Relaxed structures from a DFT study of Pb on W's site in free-standing monolayer 2H-WS2

They can include metastable forms and reference structures, such as a clean host or a free molecule. Learned potentials proposed many of the starting structures, and made any amorphous part.

A slab (PbS72W35, net moment 2 μB), relaxed in HSE06:
108
Lattice="18.9535 0 0 -9.4768 16.4142 0 0 0 19" pbc="T T F"
S 6.346 1.83 7.941
S 9.483 1.829 7.938
S 12.629 1.825 7.94
S 0.039 2.038 7.927
S -1.589 4.641 7.919
S 4.758 4.58 7.941
S 7.91 4.567 7.938
S 11.06 4.563 7.94
S 14.213 4.559 7.941
S 1.612 4.652 7.926
S -3.164 7.311 7.936
S 0 7.325 7.936
S 3.165 7.321 7.931
S 6.326 7.298 7.938
S 9.482 7.297 7.94
S 12.635 7.295 7.938
S -4.727 10.018 7.936
S -1.58 10.03 7.932
S 1.564 10.029 7.932
S 4.712 10.008 7.933
S 7.895 10.024 7.94
S 11.055 10.029 7.941
S -6.252 12.718 7.92
S 3.109 12.737 7.932
S 6.22 12.684 7.919
S -3.133 12.751 7.936
S -0.009 12.754 7.932
S 7.623 15.345 7.896
S -7.69 15.429 7.926
S -4.641 15.483 7.925
S -1.553 15.493 7.931
S 1.546 15.491 7.933
S 4.617 15.458 7.919
S 3.198 1.846 7.958
S 15.811 1.806 7.972
S 9.47 12.789 7.971
W 3.309 -0.001 9.499
W 9.475 0 9.498
W 7.915 2.745 9.498
W 11.058 2.738 9.498
W 14.209 2.734 9.499
W 4.769 2.753 9.498
W -1.59 2.873 9.499
W 1.654 2.865 9.499
W -3.165 5.499 9.498
W 0.005 5.518 9.498
W 3.178 5.523 9.498
W 6.335 5.482 9.498
W 9.484 5.475 9.498
W 12.638 5.475 9.498
W -1.583 8.221 9.498
W 1.581 8.222 9.498
W 4.737 8.205 9.498
W 7.9 8.207 9.498
W 11.06 8.207 9.498
W 14.213 8.206 9.498
W -6.297 10.924 9.498
W -3.148 10.932 9.498
W -0.008 10.937 9.498
W 3.134 10.924 9.498
W 6.28 10.901 9.498
W 9.473 10.938 9.499
W -7.784 13.601 9.499
W 4.668 13.637 9.498
W 7.752 13.562 9.499
W -4.695 13.659 9.498
W -1.566 13.672 9.498
W 1.551 13.665 9.498
W 6.143 16.346 9.499
W -3.104 16.405 9.498
W 3.104 16.402 9.498
Pb 9.436 16.388 9.505
S 3.198 1.846 11.039
S 15.81 1.806 11.027
S 9.47 12.789 11.027
S 6.347 1.83 11.055
S 9.483 1.829 11.058
S 12.628 1.825 11.057
S 0.04 2.043 11.072
S -1.589 4.642 11.078
S 4.758 4.581 11.055
S 7.91 4.567 11.058
S 11.06 4.563 11.057
S 14.213 4.559 11.056
S 1.612 4.653 11.071
S -3.164 7.311 11.06
S 0 7.325 11.06
S 3.165 7.322 11.065
S 6.326 7.298 11.058
S 9.482 7.297 11.057
S 12.635 7.295 11.059
S -4.727 10.018 11.06
S -1.58 10.03 11.063
S 1.564 10.029 11.063
S 4.712 10.007 11.063
S 7.895 10.024 11.057
S 11.055 10.029 11.056
S -6.251 12.717 11.078
S 3.109 12.737 11.064
S 6.219 12.683 11.078
S -3.133 12.751 11.06
S -0.009 12.754 11.063
S 7.618 15.342 11.104
S -7.685 15.427 11.073
S -4.64 15.483 11.071
S -1.553 15.493 11.065
S 1.546 15.491 11.063
S 4.616 15.457 11.078

A slab (PbS72W35), relaxed in HSE06:
108
Lattice="18.9535 0 0 -9.4768 16.4142 0 0 0 19" pbc="T T F"
S 6.332 1.828 7.944
S 9.48 1.828 7.94
S 12.621 1.822 7.94
S 0.048 2.098 7.922
S 4.75 4.569 7.945
S 7.904 4.563 7.941
S 11.056 4.562 7.941
S 14.209 4.561 7.945
S -1.591 4.65 7.926
S 1.61 4.701 7.913
S -3.167 7.316 7.936
S -0.003 7.341 7.936
S 3.168 7.333 7.934
S 6.324 7.295 7.94
S 9.48 7.293 7.941
S 12.632 7.293 7.939
S -4.725 10.014 7.936
S -1.577 10.032 7.934
S 1.567 10.036 7.933
S 4.713 10.012 7.933
S 7.889 10.017 7.94
S 11.055 10.023 7.945
S -6.249 12.712 7.928
S -3.122 12.741 7.936
S 3.116 12.741 7.933
S 6.229 12.685 7.927
S -0.002 12.753 7.933
S -7.636 15.409 7.921
S 7.647 15.36 7.932
S -4.601 15.458 7.914
S -1.542 15.49 7.934
S 1.55 15.489 7.934
S 4.62 15.464 7.926
S 3.143 1.816 7.987
S 15.803 1.829 7.966
S 9.484 12.764 7.964
W 4.747 2.74 9.5
W 7.907 2.74 9.5
W 11.054 2.739 9.5
W 14.203 2.731 9.5
W -1.62 2.875 9.5
W 1.604 2.945 9.5
W -3.167 5.508 9.5
W 0.008 5.539 9.5
W 3.18 5.533 9.5
W 6.327 5.477 9.5
W 9.479 5.472 9.5
W 12.633 5.476 9.5
W -1.586 8.227 9.5
W 1.581 8.233 9.5
W 4.74 8.211 9.5
W 7.9 8.202 9.5
W 11.059 8.201 9.5
W 14.211 8.205 9.5
W -6.29 10.917 9.5
W -3.145 10.927 9.5
W -0.005 10.94 9.5
W 3.137 10.929 9.5
W 6.278 10.898 9.5
W 9.468 10.933 9.5
W -7.806 13.573 9.5
W 4.671 13.64 9.5
W 7.781 13.572 9.5
W -4.677 13.652 9.5
W -1.556 13.667 9.5
W 1.556 13.665 9.5
W -6.126 16.33 9.5
W -3.095 16.402 9.5
W 0.004 16.412 9.5
W 3.1 16.402 9.5
W 6.165 16.358 9.5
Pb 9.456 16.397 9.5
S 3.143 1.816 11.013
S 15.803 1.829 11.034
S 9.484 12.764 11.037
S 6.332 1.828 11.056
S 9.48 1.828 11.06
S 12.621 1.823 11.06
S 0.048 2.098 11.078
S 4.75 4.569 11.055
S 7.903 4.563 11.059
S 11.056 4.562 11.059
S 14.209 4.561 11.055
S -1.591 4.651 11.074
S 1.61 4.701 11.087
S -3.167 7.316 11.064
S -0.003 7.341 11.064
S 3.168 7.333 11.066
S 6.324 7.295 11.06
S 9.48 7.293 11.059
S 12.632 7.293 11.062
S -4.725 10.014 11.064
S -1.577 10.032 11.067
S 1.567 10.036 11.067
S 4.713 10.012 11.067
S 7.889 10.017 11.06
S 11.055 10.023 11.055
S -6.248 12.712 11.073
S -3.122 12.741 11.064
S 3.116 12.741 11.067
S 6.23 12.685 11.073
S -0.002 12.753 11.068
S -7.636 15.409 11.079
S 7.648 15.36 11.068
S -4.601 15.458 11.086
S -1.542 15.49 11.066
S 1.55 15.489 11.067
S 4.621 15.464 11.074

A slab (PbS72W35), relaxed in HSE06:
108
Lattice="18.9535 0 0 -9.4768 16.4142 0 0 0 19" pbc="T T F"
S 6.346 1.829 7.944
S 9.483 1.828 7.941
S 12.627 1.825 7.942
S 0.038 2.041 7.926
S -1.589 4.641 7.922
S 4.758 4.58 7.943
S 7.909 4.566 7.941
S 11.059 4.562 7.943
S 14.212 4.559 7.943
S 1.611 4.652 7.928
S -3.165 7.311 7.939
S 0 7.325 7.939
S 3.164 7.321 7.934
S 6.325 7.298 7.941
S 9.481 7.296 7.943
S 12.634 7.294 7.94
S -4.727 10.018 7.939
S -1.58 10.03 7.935
S 1.564 10.029 7.936
S 4.712 10.008 7.936
S 7.894 10.023 7.942
S 11.055 10.028 7.943
S -6.252 12.718 7.923
S 3.11 12.738 7.936
S 6.221 12.685 7.921
S -3.133 12.751 7.939
S -0.009 12.754 7.936
S 7.626 15.347 7.898
S -7.686 15.425 7.924
S -4.641 15.483 7.928
S -1.554 15.493 7.934
S 1.547 15.491 7.936
S 4.618 15.458 7.921
S 3.197 1.846 7.959
S 15.808 1.807 7.972
S 9.47 12.787 7.971
W 3.309 -0.001 9.501
W 9.475 0 9.501
W 7.914 2.745 9.501
W 11.057 2.738 9.501
W 14.208 2.734 9.501
W 4.769 2.753 9.501
W -1.592 2.871 9.5
W 1.653 2.864 9.501
W -3.166 5.498 9.501
W 0.005 5.517 9.501
W 3.177 5.522 9.501
W 6.334 5.481 9.501
W 9.483 5.475 9.501
W 12.637 5.475 9.501
W -1.583 8.221 9.501
W 1.581 8.222 9.501
W 4.737 8.205 9.501
W 7.9 8.207 9.501
W 11.06 8.206 9.501
W 14.213 8.206 9.501
W -6.298 10.924 9.501
W -3.148 10.932 9.501
W -0.008 10.938 9.501
W 3.134 10.925 9.501
W 6.281 10.902 9.501
W 9.472 10.937 9.501
W -7.787 13.6 9.501
W 4.669 13.638 9.501
W 7.755 13.562 9.5
W -4.695 13.659 9.501
W -1.566 13.672 9.501
W 1.552 13.666 9.501
W 6.144 16.348 9.5
W -3.105 16.404 9.501
W 3.105 16.402 9.501
Pb 9.446 16.392 9.499
S 3.197 1.846 11.042
S 15.809 1.807 11.029
S 9.47 12.787 11.03
S 6.346 1.83 11.058
S 9.483 1.829 11.062
S 12.628 1.825 11.06
S 0.037 2.04 11.075
S -1.589 4.64 11.079
S 4.757 4.58 11.058
S 7.909 4.566 11.061
S 11.06 4.563 11.059
S 14.212 4.559 11.059
S 1.611 4.652 11.074
S -3.165 7.311 11.063
S -0.001 7.325 11.063
S 3.164 7.321 11.068
S 6.325 7.298 11.061
S 9.481 7.296 11.059
S 12.635 7.294 11.062
S -4.727 10.018 11.063
S -1.58 10.03 11.067
S 1.565 10.029 11.067
S 4.713 10.008 11.066
S 7.894 10.023 11.06
S 11.055 10.029 11.059
S -6.252 12.718 11.079
S 3.11 12.738 11.067
S 6.221 12.686 11.08
S -3.133 12.75 11.063
S -0.009 12.754 11.067
S 7.628 15.348 11.102
S -7.687 15.426 11.076
S -4.642 15.483 11.074
S -1.554 15.493 11.068
S 1.547 15.491 11.066
S 4.619 15.458 11.081

A slab (PbS72W35, charge +2, net moment 2 μB), relaxed in HSE06:
108
Lattice="18.9535 0 0 -9.4768 16.4142 0 0 0 19" pbc="T T F"
S 6.336 1.831 7.94
S 9.481 1.826 7.935
S 12.636 1.829 7.939
S 0.014 2.096 7.912
S 4.757 4.573 7.938
S 7.907 4.56 7.939
S 11.059 4.557 7.942
S 14.21 4.555 7.939
S -1.592 4.673 7.912
S 1.611 4.668 7.919
S -3.168 7.316 7.94
S 0.001 7.339 7.937
S 3.17 7.322 7.934
S 6.326 7.29 7.937
S 9.48 7.285 7.939
S 12.634 7.289 7.935
S -4.729 10.016 7.936
S -1.579 10.038 7.934
S 1.571 10.036 7.935
S 4.721 10.008 7.934
S 7.895 10.008 7.938
S 11.058 10.012 7.94
S -6.26 12.709 7.922
S 3.121 12.743 7.937
S 6.241 12.686 7.919
S -3.137 12.753 7.939
S -0.006 12.762 7.934
S -7.719 15.401 7.917
S 7.668 15.356 7.911
S -4.658 15.479 7.921
S -1.561 15.5 7.937
S 1.557 15.498 7.94
S 4.633 15.456 7.912
S 3.171 1.835 7.962
S 15.837 1.8 7.974
S 9.473 12.751 7.961
W 9.474 0.007 9.501
Pb 18.938 0.009 9.498
W 7.911 2.738 9.501
W 11.057 2.73 9.501
W 14.214 2.735 9.501
W 4.763 2.752 9.501
W -1.592 2.924 9.501
W 1.638 2.9 9.5
W -3.169 5.496 9.501
W 0.004 5.529 9.501
W 3.182 5.516 9.501
W 6.33 5.475 9.501
W 9.481 5.468 9.501
W 12.64 5.473 9.501
W -1.583 8.23 9.501
W 1.585 8.227 9.501
W 4.744 8.204 9.501
W 7.9 8.195 9.501
W 11.06 8.193 9.5
W 14.206 8.205 9.5
W -6.3 10.916 9.5
W -3.151 10.933 9.5
W -0.005 10.945 9.501
W 3.144 10.928 9.501
W 6.291 10.901 9.5
W 9.474 10.914 9.5
W 7.787 13.547 9.5
W -7.808 13.575 9.5
W 4.69 13.645 9.501
W -4.707 13.66 9.5
W -1.568 13.675 9.501
W 1.558 13.669 9.501
W 6.149 16.33 9.499
W -6.181 16.386 9.5
W -3.126 16.411 9.501
W 3.132 16.409 9.501
S 3.17 1.835 11.039
S 15.836 1.799 11.026
S 9.473 12.751 11.04
S 6.335 1.831 11.062
S 9.481 1.827 11.066
S 12.636 1.829 11.062
S 0.014 2.095 11.089
S 4.757 4.573 11.063
S 7.907 4.56 11.062
S 11.059 4.557 11.059
S 14.21 4.555 11.062
S -1.592 4.673 11.089
S 1.611 4.668 11.082
S -3.168 7.316 11.061
S 0.001 7.339 11.064
S 3.17 7.322 11.067
S 6.326 7.291 11.064
S 9.48 7.286 11.062
S 12.634 7.289 11.066
S -4.729 10.016 11.065
S -1.579 10.038 11.068
S 1.571 10.036 11.066
S 4.721 10.008 11.067
S 7.895 10.008 11.063
S 11.058 10.012 11.061
S -6.26 12.709 11.079
S 3.122 12.743 11.064
S 6.241 12.686 11.082
S -3.137 12.753 11.062
S -0.006 12.762 11.068
S -7.719 15.401 11.083
S 7.67 15.357 11.088
S -4.658 15.479 11.08
S -1.561 15.5 11.065
S 1.557 15.498 11.062
S 4.635 15.456 11.089

A slab (PbS72W35, charge -1, net moment 1 μB), relaxed in r2SCAN+rVV10:
108
Lattice="19.0199 0 0 -9.5099 16.4717 0 0 0 19" pbc="T T F"
S 6.354 1.83 7.938
S 9.514 1.829 7.934
S 12.682 1.825 7.937
S 0.031 2.111 7.909
S 4.765 4.588 7.938
S 7.932 4.573 7.935
S 11.099 4.569 7.936
S 14.268 4.568 7.937
S -1.597 4.685 7.913
S 1.614 4.693 7.92
S -3.178 7.345 7.931
S 6.343 7.316 7.935
S 9.512 7.311 7.935
S 12.68 7.312 7.934
S -0.002 7.367 7.929
S 3.174 7.354 7.926
S 4.726 10.042 7.926
S 7.915 10.046 7.937
S 11.098 10.05 7.938
S -4.743 10.051 7.929
S -1.587 10.072 7.927
S 1.569 10.071 7.927
S 6.252 12.725 7.921
S -6.285 12.755 7.922
S -3.149 12.794 7.932
S -0.01 12.801 7.926
S 3.124 12.782 7.928
S 7.677 15.386 7.901
S -7.747 15.462 7.929
S -4.67 15.529 7.92
S -1.565 15.546 7.928
S 1.554 15.543 7.93
S 4.642 15.505 7.913
S 3.179 1.839 7.962
S 15.889 1.802 7.975
S 9.503 12.79 7.956
Pb 18.975 0.002 9.501
W 7.935 2.745 9.498
W 11.099 2.739 9.498
W 14.272 2.735 9.499
W 4.768 2.752 9.499
W -1.588 2.916 9.5
W 1.646 2.907 9.5
W -3.179 5.53 9.498
W 6.349 5.491 9.498
W 9.515 5.485 9.497
W 12.684 5.485 9.498
W 0.003 5.561 9.499
W 3.187 5.551 9.498
W 4.751 8.235 9.498
W 7.926 8.223 9.498
W 11.097 8.222 9.498
W 14.263 8.236 9.498
W -1.591 8.259 9.498
W 1.586 8.26 9.498
W 6.293 10.933 9.498
W -6.312 10.952 9.498
W -3.162 10.97 9.497
W -0.01 10.981 9.497
W 3.145 10.962 9.498
W 9.505 10.961 9.498
W -7.853 13.625 9.499
W 7.82 13.588 9.499
W -4.718 13.703 9.498
W -1.574 13.717 9.497
W 1.557 13.711 9.497
W 4.688 13.682 9.498
W -6.208 16.442 9.499
W 6.181 16.378 9.499
W -3.127 16.456 9.498
W -0.004 16.467 9.497
W 3.122 16.453 9.498
S 3.18 1.839 11.037
S 15.888 1.802 11.024
S 9.503 12.789 11.042
S 6.355 1.83 11.058
S 9.514 1.829 11.061
S 12.682 1.825 11.059
S 0.031 2.112 11.092
S 4.766 4.588 11.059
S 7.932 4.573 11.06
S 11.099 4.57 11.059
S 14.267 4.568 11.059
S -1.598 4.686 11.085
S 1.615 4.694 11.078
S -3.178 7.346 11.065
S 6.343 7.316 11.061
S 9.513 7.311 11.06
S 12.679 7.312 11.061
S -0.002 7.369 11.067
S 3.174 7.354 11.07
S 4.726 10.042 11.07
S 7.915 10.045 11.059
S 11.099 10.049 11.058
S -4.742 10.051 11.067
S -1.587 10.072 11.068
S 1.568 10.071 11.068
S 6.251 12.724 11.076
S -6.284 12.754 11.075
S -3.149 12.794 11.064
S -0.01 12.801 11.068
S 3.123 12.781 11.067
S 7.676 15.385 11.099
S -7.747 15.461 11.071
S -4.668 15.528 11.077
S -1.565 15.545 11.067
S 1.554 15.543 11.066
S 4.641 15.505 11.084

A slab (PbS72W35, charge -1, net moment 1 μB), relaxed in HSE06:
108
Lattice="18.9535 0 0 -9.4768 16.4142 0 0 0 19" pbc="T T F"
S 6.337 1.826 7.947
S 9.484 1.825 7.944
S 12.64 1.821 7.946
S 0.034 2.099 7.918
S 4.752 4.577 7.947
S 7.907 4.56 7.945
S 11.063 4.556 7.946
S 14.22 4.556 7.946
S -1.589 4.67 7.921
S 1.611 4.675 7.928
S -3.164 7.322 7.941
S 0 7.343 7.939
S 3.164 7.33 7.936
S 6.323 7.292 7.945
S 9.482 7.287 7.945
S 12.638 7.288 7.944
S -4.724 10.019 7.939
S -1.579 10.04 7.938
S 1.565 10.038 7.938
S 4.711 10.009 7.936
S 7.888 10.011 7.946
S 11.063 10.014 7.948
S -6.264 12.714 7.931
S 3.116 12.74 7.939
S 6.235 12.683 7.929
S -3.139 12.754 7.943
S -0.009 12.76 7.938
S 7.659 15.336 7.911
S -7.725 15.413 7.936
S -4.658 15.481 7.929
S -1.56 15.494 7.939
S 1.552 15.491 7.94
S 4.631 15.454 7.922
S 3.18 1.84 7.966
S 15.833 1.799 7.981
S 9.473 12.74 7.964
Pb 18.918 0.002 9.497
W 4.757 2.748 9.502
W 7.911 2.738 9.503
W 11.062 2.732 9.503
W 14.223 2.73 9.502
W -1.58 2.906 9.501
W 1.649 2.891 9.501
W -3.165 5.512 9.502
W 0.005 5.541 9.502
W 3.177 5.533 9.503
W 6.33 5.475 9.503
W 9.484 5.468 9.503
W 12.643 5.468 9.503
W -4.738 8.21 9.503
W -1.582 8.232 9.503
W 1.581 8.233 9.503
W 4.736 8.209 9.503
W 7.9 8.195 9.503
W 11.061 8.194 9.503
W -6.288 10.917 9.503
W -3.15 10.935 9.503
W -0.008 10.946 9.503
W 3.137 10.927 9.503
W 6.273 10.897 9.503
W 9.474 10.921 9.503
W 7.801 13.54 9.501
W -7.829 13.578 9.502
W 4.677 13.638 9.503
W -4.705 13.66 9.503
W -1.568 13.673 9.503
W 1.555 13.666 9.503
W 6.164 16.326 9.501
W -6.188 16.4 9.502
W -3.117 16.401 9.503
W -0.002 16.412 9.503
W 3.116 16.398 9.503
S 3.179 1.839 11.037
S 15.834 1.799 11.021
S 9.473 12.741 11.04
S 6.336 1.826 11.058
S 9.484 1.825 11.062
S 12.64 1.821 11.059
S 0.034 2.095 11.082
S 4.752 4.576 11.059
S 7.907 4.56 11.061
S 11.063 4.556 11.06
S 14.22 4.555 11.059
S -1.589 4.668 11.083
S 1.611 4.673 11.076
S -3.164 7.321 11.065
S 0 7.342 11.067
S 3.164 7.33 11.07
S 6.323 7.292 11.061
S 9.482 7.287 11.061
S 12.638 7.288 11.062
S -4.724 10.019 11.067
S -1.58 10.039 11.069
S 1.565 10.038 11.069
S 4.711 10.009 11.07
S 7.888 10.011 11.059
S 11.063 10.015 11.058
S -6.265 12.715 11.075
S 3.117 12.741 11.067
S 6.236 12.684 11.075
S -3.14 12.754 11.063
S -0.009 12.76 11.069
S 7.663 15.337 11.089
S -7.729 15.415 11.065
S -4.659 15.481 11.076
S -1.56 15.494 11.068
S 1.552 15.491 11.066
S 4.632 15.454 11.083

A slab (PbS72W35, charge -2), relaxed in r2SCAN+rVV10:
108
Lattice="19.0199 0 0 -9.5099 16.4717 0 0 0 19" pbc="T T F"
S 6.347 1.826 7.94
S 9.508 1.829 7.936
S 12.669 1.826 7.939
S -0.001 2.084 7.919
S 4.756 4.582 7.94
S 7.924 4.574 7.937
S 11.092 4.573 7.937
S 14.26 4.581 7.939
S -1.606 4.677 7.919
S 1.602 4.678 7.919
S -3.175 7.347 7.929
S 3.171 7.347 7.929
S 6.339 7.317 7.936
S 9.508 7.317 7.937
S 12.677 7.317 7.936
S -0.002 7.361 7.931
S -4.734 10.047 7.929
S 4.729 10.046 7.929
S -1.579 10.068 7.928
S 1.574 10.068 7.928
S 7.917 10.056 7.939
S 11.099 10.056 7.939
S -6.262 12.741 7.919
S 6.257 12.74 7.919
S -3.135 12.787 7.931
S -0.002 12.798 7.928
S 3.13 12.787 7.931
S -7.701 15.426 7.916
S 7.696 15.425 7.916
S -4.656 15.518 7.919
S -1.56 15.542 7.929
S 1.556 15.542 7.929
S 4.651 15.518 7.919
S 3.166 1.826 7.966
S 15.85 1.826 7.966
S 9.508 12.81 7.965
W 4.757 2.745 9.499
W 7.927 2.744 9.498
W 11.089 2.744 9.498
W 14.259 2.745 9.499
W -1.628 2.894 9.5
W 1.625 2.894 9.5
W -3.179 5.54 9.499
W 3.176 5.541 9.499
W 6.341 5.491 9.498
W 9.508 5.488 9.498
W 12.675 5.491 9.498
W -0.002 5.553 9.499
W -4.753 8.236 9.498
W 4.749 8.236 9.498
W 7.922 8.229 9.498
W 11.094 8.229 9.498
W -1.589 8.257 9.499
W 1.585 8.257 9.499
W -6.301 10.947 9.499
W 6.296 10.946 9.499
W -3.152 10.965 9.499
W -0.002 10.978 9.498
W 3.148 10.965 9.499
W 9.508 10.974 9.499
W -7.818 13.612 9.5
W 7.813 13.611 9.5
W -4.701 13.692 9.499
W -1.565 13.713 9.499
W 1.561 13.713 9.499
W 4.696 13.691 9.499
W -6.188 16.429 9.5
W -3.122 16.449 9.499
W 3.118 16.449 9.499
W 6.184 16.429 9.5
W -0.002 16.464 9.499
Pb 9.507 16.464 9.5
S 3.167 1.827 11.034
S 15.849 1.826 11.034
S 9.508 12.809 11.035
S 6.348 1.827 11.058
S 9.508 1.829 11.061
S 12.668 1.826 11.058
S -0.002 2.083 11.081
S 4.757 4.582 11.058
S 7.925 4.574 11.06
S 11.092 4.574 11.059
S 14.259 4.582 11.058
S -1.606 4.678 11.08
S 1.603 4.678 11.08
S -3.175 7.347 11.069
S 3.171 7.348 11.069
S 6.339 7.317 11.061
S 9.508 7.317 11.059
S 12.676 7.317 11.06
S -0.002 7.362 11.067
S -4.734 10.046 11.068
S 4.729 10.046 11.068
S -1.578 10.068 11.069
S 1.574 10.068 11.069
S 7.917 10.055 11.058
S 11.099 10.056 11.058
S -6.262 12.74 11.08
S 6.257 12.74 11.08
S -3.135 12.787 11.066
S -0.002 12.798 11.069
S 3.13 12.787 11.066
S -7.701 15.426 11.084
S 7.696 15.424 11.084
S -4.655 15.518 11.08
S -1.56 15.542 11.069
S 1.555 15.542 11.069
S 4.651 15.518 11.08

A slab (PbS72W35, charge -2, net moment 2 μB), relaxed in r2SCAN+rVV10:
108
Lattice="19.0199 0 0 -9.5099 16.4717 0 0 0 19" pbc="T T F"
S 6.356 1.832 7.94
S 9.52 1.832 7.937
S 12.693 1.827 7.94
S 0.03 2.144 7.859
S 4.767 4.589 7.94
S 7.936 4.576 7.938
S 11.106 4.572 7.939
S 14.277 4.568 7.94
S -1.59 4.684 7.921
S 1.614 4.687 7.924
S -3.171 7.349 7.933
S 6.347 7.32 7.938
S 9.517 7.315 7.938
S 12.686 7.315 7.937
S 0.003 7.373 7.929
S 3.176 7.355 7.929
S 4.731 10.048 7.929
S -4.739 10.057 7.932
S -1.582 10.076 7.93
S 1.573 10.075 7.93
S 7.92 10.053 7.939
S 11.102 10.056 7.94
S 6.261 12.736 7.925
S -6.285 12.764 7.926
S -3.145 12.799 7.933
S -0.006 12.805 7.929
S 3.127 12.785 7.928
S -7.718 15.448 7.878
S 7.661 15.38 7.858
S -4.676 15.535 7.924
S -1.564 15.549 7.931
S 1.561 15.545 7.932
S 4.655 15.509 7.921
S 3.179 1.84 7.962
S 15.905 1.8 7.977
S 9.508 12.801 7.958
Pb 18.998 0.007 9.499
W 7.939 2.747 9.5
W 11.107 2.742 9.5
W 14.285 2.735 9.5
W 4.768 2.753 9.5
W -1.567 2.905 9.5
W 1.645 2.896 9.5
W -3.173 5.535 9.5
W 6.352 5.494 9.5
W 9.52 5.488 9.5
W 12.691 5.486 9.5
W 0.008 5.568 9.5
W 3.187 5.55 9.5
W -4.751 8.24 9.5
W 4.754 8.239 9.5
W 7.93 8.228 9.5
W 11.102 8.227 9.5
W -1.585 8.264 9.5
W 1.589 8.264 9.5
W 6.299 10.941 9.5
W -6.309 10.959 9.5
W -3.157 10.975 9.5
W -0.005 10.985 9.5
W 3.149 10.967 9.5
W 9.51 10.97 9.5
W -7.854 13.639 9.5
W 7.831 13.604 9.5
W -4.714 13.706 9.5
W -1.571 13.721 9.5
W 1.562 13.714 9.5
W 4.691 13.684 9.5
W 6.208 16.376 9.5
W -6.217 16.45 9.5
W -3.128 16.459 9.5
W 0.001 16.469 9.5
W 3.128 16.455 9.5
S 3.179 1.84 11.038
S 15.905 1.8 11.023
S 9.508 12.801 11.041
S 6.356 1.833 11.059
S 9.52 1.832 11.062
S 12.693 1.827 11.06
S 0.03 2.144 11.141
S 4.767 4.589 11.06
S 7.936 4.576 11.061
S 11.105 4.572 11.06
S 14.276 4.569 11.06
S -1.59 4.684 11.079
S 1.614 4.687 11.076
S -3.171 7.349 11.067
S 6.347 7.32 11.062
S 9.517 7.315 11.062
S 12.685 7.315 11.062
S 0.003 7.373 11.071
S 3.177 7.355 11.07
S 4.731 10.048 11.07
S -4.739 10.057 11.068
S -1.582 10.077 11.07
S 1.573 10.075 11.07
S 7.921 10.053 11.06
S 11.102 10.056 11.059
S 6.261 12.736 11.074
S -6.285 12.764 11.073
S -3.145 12.799 11.067
S -0.006 12.805 11.07
S 3.127 12.785 11.071
S -7.718 15.448 11.121
S 7.661 15.38 11.142
S -4.676 15.535 11.075
S -1.564 15.549 11.068
S 1.56 15.545 11.067
S 4.655 15.509 11.079

A slab (PbS72W35, charge -2), relaxed in HSE06:
108
Lattice="18.9535 0 0 -9.4768 16.4142 0 0 0 19" pbc="T T F"
S 6.329 1.822 7.946
S 9.477 1.825 7.943
S 12.624 1.822 7.945
S -0.002 2.07 7.927
S 4.743 4.57 7.945
S 7.899 4.56 7.943
S 11.054 4.56 7.943
S 14.211 4.57 7.945
S -1.599 4.66 7.924
S 1.598 4.658 7.924
S -3.162 7.324 7.935
S 0 7.335 7.938
S 3.161 7.323 7.935
S 6.319 7.294 7.943
S 9.477 7.293 7.943
S 12.634 7.294 7.943
S -4.715 10.014 7.935
S -1.571 10.035 7.935
S 1.571 10.035 7.935
S 4.715 10.014 7.935
S 7.89 10.021 7.945
S 11.063 10.021 7.945
S -6.24 12.699 7.924
S -3.124 12.746 7.938
S 3.124 12.746 7.938
S 6.241 12.7 7.924
S 0 12.756 7.935
S -7.68 15.376 7.924
S 7.682 15.38 7.927
S -4.641 15.468 7.924
S -1.553 15.49 7.935
S 1.553 15.49 7.935
S 4.641 15.468 7.924
S 3.164 1.826 7.969
S 15.79 1.826 7.969
S 9.477 12.76 7.969
W 4.746 2.74 9.5
W 7.903 2.737 9.5
W 11.051 2.737 9.5
W 14.207 2.74 9.5
W -1.627 2.883 9.5
W 1.627 2.881 9.5
W -3.166 5.523 9.5
W 0 5.532 9.5
W 3.165 5.522 9.5
W 6.322 5.475 9.5
W 9.477 5.471 9.5
W 12.632 5.475 9.5
W -4.734 8.209 9.5
W -1.581 8.23 9.5
W 1.581 8.23 9.5
W 4.734 8.209 9.5
W 7.896 8.201 9.5
W 11.057 8.201 9.5
W -6.276 10.911 9.5
W -3.14 10.929 9.5
W 0 10.942 9.501
W 3.14 10.929 9.5
W 6.276 10.911 9.5
W 9.477 10.933 9.5
W -7.794 13.562 9.5
W -4.686 13.648 9.5
W 4.686 13.648 9.5
W 7.795 13.564 9.5
W -1.559 13.668 9.5
W 1.559 13.668 9.5
Pb -9.471 16.41 9.498
W -6.166 16.382 9.5
W -3.111 16.394 9.5
W 0 16.409 9.5
W 3.11 16.394 9.5
W 6.166 16.381 9.5
S 3.163 1.826 11.031
S 15.79 1.826 11.03
S 9.477 12.761 11.031
S 6.329 1.822 11.055
S 9.477 1.825 11.058
S 12.624 1.822 11.055
S -0.002 2.069 11.071
S 4.742 4.57 11.055
S 7.899 4.56 11.057
S 11.054 4.56 11.057
S 14.211 4.57 11.055
S -1.599 4.66 11.076
S 1.598 4.658 11.076
S -3.162 7.324 11.065
S 0 7.334 11.063
S 3.161 7.323 11.065
S 6.319 7.294 11.058
S 9.477 7.293 11.057
S 12.634 7.294 11.058
S -4.715 10.014 11.065
S -1.571 10.035 11.066
S 1.571 10.035 11.066
S 4.715 10.014 11.065
S 7.89 10.021 11.055
S 11.063 10.021 11.055
S -6.241 12.699 11.076
S -3.124 12.746 11.063
S 3.124 12.746 11.063
S 6.242 12.7 11.076
S 0 12.756 11.066
S -7.681 15.377 11.075
S 7.683 15.381 11.072
S -4.642 15.468 11.076
S -1.554 15.49 11.065
S 1.553 15.49 11.065
S 4.641 15.468 11.076
